Relaxed structures from a DFT study of these cases:
- an O vacancy with added 2 H near the interface of amorphous Al2O3 on amorphous InGaZnO4
- an O vacancy near the interface of amorphous Al2O3 on amorphous InGaZnO4

They can include metastable forms and reference structures, such as a clean host or a free molecule. Learned potentials proposed many of the starting structures, and made any amorphous part.

A periodic cell (Al52Ga20H2In20O157Zn20, charge +4), relaxed in r2SCAN:
271
Lattice="11 0 0 0 11 0 0 0 25.6374" pbc="T T T"
Ga 8.317 3.706 0.304
O 7.581 9.443 0.274
O 0.276 9.89 0.277
In 2.61 3.918 0.491
Zn 3.556 0.476 0.64
Zn 6.917 0.21 0.651
O 5.726 7.169 0.735
Ga 5.721 5.271 1.092
In 10.967 6.097 1.129
In 3.583 7.461 1.124
In 9.417 9.042 1.088
O 5.873 3.183 1.2
O 9.016 5.251 1.161
O 1.397 7.678 1.176
O 3.867 5.332 1.392
O 3.115 2.146 1.639
O 9.088 2.594 1.609
Zn 10.989 2.864 1.637
O 3.326 9.856 1.722
O 0.453 0.944 1.8
Zn 1.46 9.607 1.845
O 0.956 4.428 2.228
O 5.831 0.216 2.379
Ga 5.76 2.04 2.565
O 9.697 7.475 2.599
O 8.845 10.524 2.551
O 6.449 5.504 2.912
Zn 8.524 5.758 2.995
Ga 10.402 0.281 3.136
O 4.31 7.692 3.13
Ga 2.823 1.994 3.401
Zn 8.746 2.824 3.448
O 0.435 9.685 3.544
In 4.33 9.851 3.552
O 7.102 2.014 3.884
O 4.583 2.633 3.908
O 1.161 6.694 3.857
Zn 5.028 4.633 3.982
Ga 1.455 4.84 3.964
Ga 10.809 7.927 3.999
In 6.137 7.296 4.209
In 7.441 10.851 4.182
O 2.91 0.399 4.393
O 9.377 4.392 4.367
Zn 2.993 7.104 4.408
O 10.062 1.431 4.545
O 1.669 2.92 4.476
O 6.092 9.331 4.497
O 3.253 5.125 4.626
O 8.016 6.853 5.043
Zn 1.606 9.957 5.062
O 3.103 8.823 5.322
Zn 10.795 3.148 5.384
Ga 5.773 2.324 5.466
O 6.242 4.13 5.578
O 8.831 10.05 5.586
O 0.846 4.807 5.925
O 10.833 8.143 5.853
O 6.539 0.767 6.005
In 8.253 4.95 6.034
O 5.093 6.716 5.985
Zn 2.572 1.192 6.176
In 2.763 4.045 6.429
In 9.771 0.578 6.598
O 4.163 2.312 6.584
In 8.764 8.218 6.644
Zn 0.327 6.434 6.722
O 0.869 10.748 6.759
O 9.674 2.74 7.036
In 4.002 8.02 7.112
Zn 5.643 5.323 7.215
O 1.633 2.441 7.376
O 9.466 6.198 7.372
O 1.874 7.461 7.631
Ga 0.822 9.07 7.66
In 6.421 10.746 7.781
O 7.194 8.794 7.907
O 4.441 9.833 7.912
O 7.308 4.547 7.978
O 4.029 4.514 8.057
O 8.486 0.458 8.3
Ga 4.356 2.579 8.511
O 10.156 8.854 8.456
In 8.01 2.587 8.568
O 6.034 1.788 8.669
In 0.155 3.186 8.697
Zn 1.609 0.643 8.762
O 5.148 6.839 8.913
Zn 8.659 5.52 9.041
O 1.93 9.623 9.185
O 3.412 1.086 9.266
O 10.977 1.229 9.425
Zn 1.907 7.618 9.639
Ga 3.78 10.254 9.63
O 9.428 3.849 9.7
In 6.478 8.238 9.766
Ga 4.426 5.389 9.926
O 1.581 4.036 9.963
Ga 9.858 7.954 10.055
O 5.739 10.277 10.135
O 8.208 7.021 10.214
In 9.449 0.183 10.291
O 4.472 3.483 10.279
O 0.261 6.856 10.389
Zn 6.028 1.364 10.605
O 7.945 1.685 10.62
O 3.066 6.538 10.686
Ga 2.82 3.184 11.062
O 9.579 9.345 11.245
O 3.462 9.455 11.445
In 1.016 5.317 11.625
O 2.338 1.52 11.728
In 9.166 2.925 11.743
O 5.393 5.82 11.666
Ga 4.3 7.37 11.888
Zn 7.521 6.3 12.015
H 3.142 1.139 12.135
O 5.944 8.33 12.069
Zn 5.292 10.226 12.233
O 10.109 0.885 12.294
O 5.12 1.171 12.283
O 0.077 3.432 12.34
O 2.758 4.337 12.493
O 8.231 4.618 12.462
Ga 0.814 1.33 12.799
Ga 2.216 9.145 12.875
Ga 9.769 9.002 13.081
Zn 4.436 4.752 13.245
O 8.34 7.764 13.243
O 0.544 8.294 13.26
O 3.323 7.686 13.389
O 0.262 5.62 13.555
O 1.68 10.755 13.627
Ga 6.005 1.946 13.682
O 7.877 2.128 13.7
O 5.931 3.771 13.884
Ga 6.767 8.422 13.901
Al 0.019 3.938 14.142
Al 7.759 4.063 14.069
O 6.272 10.184 14.108
O 0.577 2.154 14.408
Al 0.57 7.001 14.547
O 9.58 10.003 14.608
In 9.404 1.117 14.86
O 9.379 3.741 14.915
O 7.438 5.617 14.981
O 4.142 5.694 15.14
H 4.11 9.837 15.079
O 5.683 7.616 15.226
O 3.267 9.375 15.189
Al 3.668 7.502 15.256
O 5.393 1.437 15.38
Al 1.876 10.532 15.413
O 2.001 6.785 15.499
O 10.221 7.296 15.622
O 3.093 3.353 15.703
Al 6.293 10.947 15.736
O 0.777 4.248 15.81
Al 5.805 5.72 15.794
Al 2.487 5.035 15.938
Al 8.65 6.511 15.999
Al 1.391 2.498 16.077
O 2.249 0.976 16.242
O 8.133 8.268 16.241
Al 9.848 9.022 16.186
O 0.581 9.667 16.241
O 7.918 0.332 16.27
Al 4.602 2.751 16.381
O 10.499 1.899 16.612
O 5.721 4.129 16.698
Al 9.658 3.525 16.757
O 5.536 9.742 16.768
Al 6.513 8.207 16.952
O 8.893 5.163 17.157
O 3.921 7.668 17.231
O 7.992 2.839 17.305
O 6.623 6.384 17.354
Al 7.213 4.396 17.639
O 2.487 5.236 17.718
Al 7.89 1.173 17.843
O 2.807 10.22 17.774
O 4.301 1.959 17.905
Al 4.215 9.298 17.877
O 1.559 2.61 17.998
Al 1.08 9.635 17.977
Al 2.66 1.061 18.138
Al 2.72 6.871 18.312
O 10.145 9.139 18.303
O 10.324 3.554 18.493
O 1.369 7.985 18.475
O 6.456 0.519 18.623
Al 10.883 1.805 18.628
Al 1.186 4.322 18.637
O 6.743 8.499 18.703
O 0.864 0.214 18.778
O 9.312 0.85 18.806
O 0.144 5.77 18.837
Al 9.473 5.089 19.209
Al 7.214 6.797 19.179
Al 10.724 7.463 19.201
O 7.471 4.804 19.337
O 8.966 6.884 19.274
Al 5.119 1.541 19.47
Al 9.494 10.283 19.592
O 4.57 9.338 19.652
Al 6.386 9.968 19.811
O 3.347 0.937 19.889
O 3.443 6.735 19.917
O 1.903 4.243 20.321
O 0.478 1.916 20.408
O 6.007 2.826 20.444
O 5.947 6.408 20.373
O 8.02 10.137 20.48
Al 0.991 0.189 20.682
Al 6.155 4.643 20.822
Al 4.839 7.773 20.764
O 2.111 9.764 20.841
O 5.585 0.374 20.872
O 9.775 4.753 20.927
O 0.139 7.503 20.935
Al 3.777 10.517 20.934
O 10.484 10.303 21.013
Al 2.953 5.483 21.066
Al 1.307 2.996 21.465
O 6.202 8.798 21.472
O 4.383 4.59 21.66
Al 6.616 1.677 21.818
Al 0.048 5.82 21.794
Al 1.683 8.176 21.762
O 3.611 8.173 22.04
Al 7.617 9.613 22.128
O 8.289 2.345 22.25
O 1.804 6.269 22.151
O 7.21 4.856 22.321
Al 8.909 4.195 22.392
O 0.994 0.463 22.499
O 2.69 2.458 22.516
O 0.399 3.94 22.622
Al 10.624 10.22 22.834
O 3.879 10.924 22.752
Al 4.148 3.367 22.928
O 7.012 0.101 23.003
O 9.081 9.068 22.984
O 5.623 2.401 23.13
O 9.803 5.951 23.09
Al 2.463 0.834 23.291
O 0.783 8.844 23.279
Al 6.605 5.742 23.741
O 5.045 6.42 23.707
Al 4.152 7.884 23.674
Al 5.367 10.804 23.726
Al 9.287 7.461 23.777
Al 8.714 1.692 23.863
O 10.02 0.508 24.185
O 9.33 3.527 24.231
O 7.601 7.148 24.237
Al 0.123 3.888 24.327
O 5.371 9.108 24.277
O 4.084 3.459 24.704
O 2.847 8.051 24.828
O 2.142 0.489 24.955
Al 5.732 2.62 25.023
Al 1.056 8.386 25.021
O 6.722 4.59 25.137
O 5.209 0.783 25.23
O 7.514 1.927 25.181
O 1.029 5.098 25.224
Al 6.557 8.191 25.233
O 10.282 7.641 25.254
O 0.598 2.543 25.375
Al 0.443 0.712 25.508

A periodic cell (Al52Ga20H2In20O157Zn20, charge +4), relaxed in r2SCAN:
271
Lattice="11 0 0 0 11 0 0 0 25.6374" pbc="T T T"
Ga 8.304 3.744 0.296
O 7.574 9.482 0.254
O 0.269 9.916 0.258
In 2.593 3.949 0.506
O 5.675 7.181 0.621
Zn 6.939 0.254 0.676
Zn 3.541 0.532 0.67
Ga 5.706 5.309 1.065
O 8.977 5.321 1.075
In 10.954 6.136 1.129
In 3.573 7.511 1.102
O 1.392 7.719 1.15
In 9.412 9.082 1.06
O 5.873 3.245 1.175
O 3.855 5.373 1.384
O 9.099 2.658 1.604
Zn 0 2.906 1.627
O 3.102 2.189 1.661
O 3.336 9.839 1.651
O 0.433 0.98 1.754
Zn 1.459 9.647 1.841
O 0.936 4.49 2.185
O 5.836 0.284 2.387
O 8.803 10.594 2.498
Ga 5.768 2.123 2.554
O 9.636 7.534 2.552
O 6.414 5.596 2.871
Zn 8.459 5.805 2.91
Ga 10.374 0.328 3.079
O 4.312 7.731 3.119
Ga 2.828 2.018 3.45
Zn 8.828 2.895 3.477
O 0.396 9.743 3.512
In 4.28 9.916 3.525
O 7.128 2.139 3.823
O 1.067 6.748 3.752
O 4.579 2.718 3.877
Zn 4.96 4.724 3.896
Ga 1.364 4.906 3.956
Ga 10.733 7.994 3.965
In 7.373 10.935 4.105
O 2.921 0.4 4.3
O 9.364 4.55 4.265
Zn 2.875 7.169 4.279
In 6.042 7.348 4.304
O 1.657 3.048 4.386
O 10.105 1.476 4.502
O 6.017 9.416 4.548
O 3.224 5.239 4.607
Zn 1.578 10.148 5.034
O 7.926 6.933 5.051
O 2.979 8.854 5.203
Ga 5.731 2.452 5.434
O 6.129 4.274 5.538
Zn 0.065 3.021 5.599
O 8.711 10.086 5.551
O 10.696 8.188 5.788
O 6.621 0.947 5.923
O 0.85 4.937 5.905
In 8.271 5.017 5.934
O 5.123 6.854 6.212
In 2.78 4.05 6.353
In 9.78 0.558 6.472
O 4.118 2.316 6.545
In 8.694 8.25 6.586
Zn 0.291 6.565 6.677
O 0.885 10.766 6.791
Zn 2.633 0.963 6.966
In 3.892 8.254 6.976
O 1.46 2.569 7.143
O 9.732 2.613 7.051
Zn 5.665 5.294 7.294
O 9.428 6.339 7.399
O 4.334 10.22 7.499
In 6.417 10.833 7.59
O 1.817 7.714 7.658
O 7.482 4.412 7.769
O 7.144 8.892 7.923
Ga 0.857 9.322 7.958
O 3.99 4.447 8.129
O 8.455 0.434 8.187
In 8.053 2.543 8.495
Ga 4.351 2.59 8.465
O 6.041 1.823 8.59
In 0.2 3.014 8.732
O 10.17 9.081 8.69
O 3.198 1.134 8.968
Zn 8.636 5.463 8.991
O 5.907 6.001 9.184
Ga 3.893 10.23 9.325
O 4.357 8.313 9.543
O 2.006 9.715 9.474
Zn 2.103 7.483 9.582
In 6.493 7.944 9.597
O 10.893 1.184 9.743
O 9.443 3.776 9.666
O 1.618 3.885 9.986
Zn 1.626 0.558 10.064
Ga 4.549 5.14 10.052
In 9.286 10.953 10.057
O 8.347 6.987 10.238
Ga 9.959 7.93 10.163
O 5.383 10.695 10.318
O 4.515 3.251 10.403
O 0.41 6.895 10.434
Zn 5.962 1.55 10.597
O 7.936 1.541 10.64
O 3.087 6.254 10.675
Ga 2.78 3.04 11.151
O 9.681 9.369 11.35
Ga 4.35 7.515 11.413
In 1.065 5.253 11.587
O 2.303 1.346 11.737
In 9.222 2.815 11.679
O 5.345 5.911 11.855
O 6.044 8.387 11.894
Zn 7.536 6.246 11.981
O 3.455 8.959 12.201
Zn 5.222 10.218 12.199
O 0.033 3.497 12.313
O 8.168 4.509 12.372
O 5.018 1.312 12.507
H 4.036 1.381 12.473
O 2.766 4.217 12.552
O 10.112 0.982 12.776
Ga 0.914 1.336 12.995
Zn 4.383 4.867 13.24
Ga 9.696 8.982 13.161
Ga 2.012 9.234 13.192
O 8.302 7.723 13.261
O 0.495 8.258 13.407
O 0.394 5.62 13.579
O 7.728 2.163 13.768
Ga 6.671 8.376 13.764
Ga 5.913 2.14 13.913
Al 7.854 4.054 14.035
O 1.656 10.817 13.955
Al 0.106 3.955 14.122
O 5.905 3.973 14.08
O 6.091 10.124 14.07
O 1.04 2.46 14.371
Al 0.548 6.945 14.655
H 4.086 9.566 14.668
O 9.543 9.93 14.694
In 9.329 1.072 14.812
O 9.461 3.667 14.845
O 7.565 5.584 14.976
O 3.27 9.11 14.961
O 4.148 5.683 15.211
O 5.689 7.561 15.182
O 5.302 1.421 15.49
O 2.078 6.808 15.466
Al 3.793 7.414 15.58
Al 5.886 5.493 15.651
O 10.225 7.224 15.74
Al 2.02 10.456 15.732
Al 6.205 10.894 15.702
O 3.114 3.403 15.839
O 0.724 4.306 15.957
Al 2.459 5.039 16.015
Al 1.448 2.521 16.108
Al 8.617 6.491 16.127
O 7.83 0.295 16.215
Al 9.857 8.973 16.223
O 2.338 1.019 16.338
O 8.162 8.261 16.322
O 0.587 9.596 16.32
O 10.577 1.858 16.493
Al 4.566 2.736 16.526
Al 9.761 3.503 16.702
O 5.493 9.67 16.739
O 5.752 4.055 16.764
Al 6.525 8.158 16.933
O 8.926 5.082 17.177
O 8.056 2.762 17.251
O 6.701 6.335 17.279
O 3.957 7.62 17.364
Al 7.274 4.295 17.643
O 2.784 10.087 17.572
Al 7.874 1.107 17.802
O 2.491 5.251 17.784
Al 4.249 9.282 17.936
O 4.28 1.953 18.034
O 1.557 2.601 18.045
Al 1.037 9.558 18.062
Al 2.643 1.063 18.206
Al 2.732 6.839 18.447
O 10.17 9.092 18.392
O 10.323 3.491 18.489
O 6.447 0.46 18.626
Al 10.893 1.769 18.631
O 1.378 7.928 18.556
O 9.335 0.775 18.729
Al 1.168 4.302 18.659
O 6.694 8.447 18.695
O 0.932 0.193 18.77
O 0.12 5.729 18.858
Al 7.196 6.738 19.149
Al 9.461 5.026 19.214
Al 10.693 7.409 19.246
O 7.475 4.732 19.332
O 8.943 6.831 19.256
Al 5.12 1.46 19.542
Al 9.479 10.258 19.62
O 4.55 9.298 19.678
Al 6.38 9.914 19.837
O 3.335 0.797 19.919
O 3.461 6.706 20.021
O 1.885 4.236 20.346
O 5.944 6.346 20.343
O 0.473 1.892 20.409
O 6.013 2.767 20.466
O 8.01 10.117 20.492
Al 0.999 0.176 20.699
Al 6.149 4.587 20.817
Al 4.871 7.709 20.828
O 2.039 9.704 20.806
O 5.597 0.31 20.905
O 9.769 4.714 20.938
O 0.1 7.458 20.971
O 10.469 10.328 21.027
Al 3.736 10.369 21.018
Al 2.949 5.438 21.131
Al 1.289 2.977 21.478
O 6.236 8.741 21.461
O 4.384 4.528 21.653
Al 6.628 1.636 21.843
Al 0.049 5.778 21.825
Al 1.642 8.16 21.778
O 3.622 8.324 22.018
O 1.818 6.289 22.18
Al 7.611 9.601 22.151
O 8.284 2.335 22.255
O 7.193 4.844 22.306
Al 8.879 4.191 22.401
O 1.008 0.452 22.5
O 2.681 2.447 22.507
O 0.431 3.97 22.626
O 3.867 10.934 22.782
Al 4.145 3.33 22.934
Al 10.614 10.233 22.851
O 7.014 0.091 23.018
O 9.085 9.072 22.987
O 5.609 2.353 23.14
O 9.783 5.936 23.095
Al 2.458 0.845 23.312
O 0.772 8.855 23.273
O 5.036 6.486 23.492
Al 6.575 5.777 23.695
Al 4.15 7.95 23.652
Al 9.282 7.458 23.774
Al 5.363 10.86 23.756
Al 8.725 1.718 23.877
O 10.021 0.527 24.176
O 9.328 3.538 24.21
O 7.58 7.178 24.198
Al 0.117 3.928 24.33
O 5.373 9.15 24.26
O 4.072 3.479 24.696
O 2.838 8.061 24.79
O 2.139 0.514 24.969
Al 5.729 2.655 25.028
Al 1.051 8.404 25.018
O 6.686 4.619 25.082
O 7.515 1.959 25.183
O 1.022 5.143 25.207
O 10.277 7.663 25.236
Al 6.563 8.237 25.207
O 5.209 0.819 25.263
O 0.601 2.574 25.349
Al 0.44 0.744 25.507

A periodic cell (Al52Ga20H2In20O157Zn20, charge +4), relaxed in r2SCAN:
271
Lattice="11 0 0 0 11 0 0 0 25.6374" pbc="T T T"
O 7.587 9.471 0.248
Ga 8.327 3.725 0.294
O 0.294 9.904 0.255
In 2.612 3.923 0.516
O 5.685 7.176 0.645
Zn 6.961 0.246 0.653
Zn 3.577 0.493 0.666
In 9.432 9.073 1.034
Ga 5.726 5.296 1.061
O 8.997 5.289 1.093
In 10.968 6.113 1.116
In 3.582 7.485 1.121
O 5.878 3.226 1.163
O 1.403 7.705 1.16
O 3.874 5.345 1.414
O 9.13 2.614 1.576
Zn 0.023 2.88 1.624
O 3.129 2.144 1.658
O 3.373 9.812 1.665
O 0.477 0.958 1.761
Zn 1.495 9.647 1.829
O 0.968 4.459 2.167
O 5.859 0.247 2.372
Ga 5.769 2.086 2.524
O 9.664 7.512 2.507
O 8.851 10.572 2.483
O 6.416 5.567 2.862
Zn 8.461 5.801 2.919
Ga 10.418 0.295 3.085
O 4.31 7.705 3.15
Ga 2.836 1.941 3.441
Zn 8.844 2.86 3.441
O 0.448 9.714 3.507
In 4.306 9.884 3.548
O 1.109 6.698 3.732
O 7.141 2.123 3.777
Zn 4.939 4.679 3.83
O 4.581 2.667 3.852
Ga 1.401 4.857 3.936
Ga 10.787 7.958 3.887
In 7.413 10.918 4.067
O 9.403 4.496 4.244
O 2.919 0.337 4.334
Zn 2.893 7.125 4.325
In 6.029 7.307 4.328
O 1.68 3 4.361
O 10.132 1.428 4.508
O 6.063 9.386 4.539
O 3.242 5.195 4.628
O 7.95 6.857 4.95
Zn 1.577 10.044 5.089
O 3.008 8.789 5.275
Ga 5.737 2.418 5.393
Zn 0.05 2.968 5.546
O 6.124 4.242 5.481
O 8.761 10.081 5.514
O 10.722 8.13 5.705
O 6.669 0.936 5.87
O 0.853 4.87 5.879
In 8.272 4.948 5.888
In 2.762 3.939 6.334
O 5.192 6.85 6.297
In 8.732 8.202 6.442
In 9.869 0.489 6.505
O 4.149 2.252 6.513
Zn 0.257 6.506 6.574
Zn 2.644 0.904 6.923
O 0.933 10.626 6.868
O 9.724 2.57 7.029
O 1.427 2.458 7.093
In 3.869 8.18 7.062
Zn 5.633 5.149 7.231
O 9.414 6.31 7.348
O 4.434 10.132 7.548
In 6.487 10.772 7.485
O 7.505 4.339 7.701
O 1.816 7.585 7.706
O 7.223 8.841 7.764
O 3.959 4.364 8.096
Ga 0.962 9.23 8.147
O 8.503 0.366 8.182
Ga 4.388 2.538 8.452
In 8.043 2.473 8.466
O 6.058 1.704 8.569
In 0.141 3.074 8.656
O 10.246 9.065 8.783
O 3.253 1.111 8.892
Zn 8.656 5.414 8.955
O 5.91 5.779 9.119
Zn 1.696 6.307 9.151
In 6.507 7.697 9.238
Ga 3.973 10.268 9.359
O 1.383 4.421 9.547
O 2.096 9.817 9.526
O 4.55 8.336 9.587
O 9.342 3.735 9.671
O 10.902 1.271 9.763
Zn 1.677 0.727 9.954
Ga 4.537 5.062 10.088
In 9.356 10.944 10.074
O 8.287 6.986 10.182
Ga 9.955 7.89 10.22
O 4.603 3.188 10.385
O 0.312 6.769 10.516
Zn 6.03 1.512 10.619
O 7.959 1.496 10.626
O 3.102 6.182 10.581
O 5.227 10.763 10.585
H 2.174 9.064 10.898
Ga 4.18 7.594 11.312
O 9.646 9.348 11.379
In 1.201 5.087 11.576
O 2.212 1.3 11.733
In 9.114 2.873 11.681
O 2.626 8.75 11.747
Ga 3.528 2.571 11.832
O 5.39 6.052 11.752
Zn 7.438 6.287 11.939
O 0.043 3.428 12.283
O 8.226 4.629 12.405
O 2.96 4.143 12.522
Zn 5.137 10.538 12.495
O 4.967 1.595 12.565
O 5.057 8.575 12.62
O 9.988 1.054 12.764
Ga 0.738 1.615 12.781
O 7.973 7.874 13.123
Zn 4.45 5.099 13.234
Ga 9.518 8.924 13.172
Ga 1.873 9.112 13.343
O 0.292 8.182 13.484
O 0.552 5.55 13.57
O 7.733 2.31 13.786
Ga 6.415 8.501 13.874
Ga 5.919 2.287 13.954
O 1.227 10.746 14.008
O 5.936 4.141 14.109
Al 7.885 4.188 14.069
O 6.316 10.346 14.124
Al 0.127 3.959 14.171
H 0.283 10.514 14.232
O 1.079 2.468 14.33
Al 0.484 6.872 14.687
O 9.642 9.983 14.662
In 9.243 1.137 14.821
O 3.044 9.107 14.829
O 9.481 3.758 14.859
O 7.586 5.688 15.032
O 4.116 5.791 15.142
O 5.673 7.619 15.35
O 2.002 6.795 15.536
Al 3.697 7.539 15.543
O 5.372 1.558 15.551
Al 5.868 5.589 15.63
Al 6.213 0 15.769
O 3.121 3.438 15.833
O 10.176 7.216 15.776
Al 2.087 10.372 15.795
O 0.72 4.293 15.982
Al 2.451 5.067 16.019
Al 1.463 2.499 16.082
Al 9.869 8.998 16.212
O 7.864 0.341 16.27
O 2.361 0.996 16.293
Al 8.569 6.553 16.262
O 8.175 8.366 16.353
O 0.566 9.623 16.377
O 10.566 1.882 16.451
Al 4.579 2.83 16.563
Al 9.791 3.54 16.714
O 5.729 4.186 16.796
O 5.494 9.755 16.787
Al 6.537 8.241 16.968
O 8.959 5.102 17.229
O 8.05 2.815 17.259
O 6.813 6.409 17.337
O 3.919 7.668 17.35
O 2.779 10.097 17.59
Al 7.28 4.357 17.657
Al 7.901 1.167 17.842
O 2.508 5.254 17.791
O 4.284 2.005 18.045
O 1.567 2.593 18.024
Al 4.25 9.303 17.954
Al 1.015 9.571 18.109
Al 2.658 1.078 18.19
Al 2.729 6.855 18.437
O 10.354 3.499 18.5
O 10.184 9.11 18.469
O 1.383 7.944 18.59
O 6.468 0.515 18.652
Al 10.918 1.785 18.662
Al 1.186 4.308 18.659
O 6.705 8.496 18.734
O 0.947 0.212 18.793
O 9.357 0.814 18.765
O 0.144 5.741 18.888
Al 9.478 5.038 19.223
Al 7.221 6.786 19.185
O 8.965 6.851 19.287
Al 10.709 7.425 19.282
O 7.484 4.753 19.358
Al 5.13 1.5 19.547
O 4.555 9.324 19.696
Al 9.487 10.289 19.654
O 3.351 0.82 19.907
Al 6.388 9.958 19.86
O 3.483 6.718 20.004
O 1.922 4.231 20.338
O 0.498 1.907 20.427
O 5.966 6.379 20.37
O 6.026 2.79 20.479
O 8.016 10.159 20.521
Al 1.012 0.19 20.722
Al 6.174 4.611 20.822
Al 4.877 7.736 20.827
O 2.062 9.723 20.828
O 5.596 0.34 20.917
O 9.789 4.714 20.944
O 0.112 7.471 21.006
Al 3.752 10.413 21.014
Al 2.972 5.45 21.114
O 10.482 10.351 21.056
Al 1.326 2.99 21.483
O 6.237 8.772 21.481
O 4.405 4.552 21.657
Al 6.64 1.654 21.85
Al 0.068 5.78 21.832
Al 1.668 8.164 21.792
O 3.628 8.29 22.037
O 1.837 6.282 22.174
Al 7.627 9.611 22.168
O 8.302 2.335 22.258
O 7.215 4.849 22.315
Al 8.9 4.191 22.405
O 1.026 0.466 22.522
O 2.713 2.451 22.511
O 0.458 3.974 22.629
O 3.883 10.932 22.785
Al 4.166 3.354 22.938
Al 10.636 10.234 22.869
O 7.026 0.099 23.031
O 9.1 9.071 22.997
O 5.63 2.378 23.145
O 9.796 5.927 23.101
Al 2.484 0.853 23.324
O 0.798 8.86 23.285
O 5.053 6.464 23.548
Al 6.601 5.769 23.708
Al 4.162 7.926 23.667
Al 9.296 7.452 23.771
Al 5.376 10.839 23.754
Al 8.743 1.71 23.876
O 10.036 0.519 24.191
O 9.356 3.526 24.213
O 7.598 7.172 24.211
Al 0.145 3.913 24.33
O 5.38 9.136 24.268
O 4.087 3.48 24.702
O 2.853 8.04 24.807
O 2.168 0.496 24.976
Al 5.742 2.647 25.022
Al 1.071 8.39 25.022
O 6.714 4.612 25.093
O 7.53 1.952 25.178
O 1.047 5.13 25.205
O 10.3 7.649 25.228
Al 6.569 8.223 25.216
O 5.227 0.809 25.252
O 0.636 2.559 25.347
Al 0.469 0.731 25.509
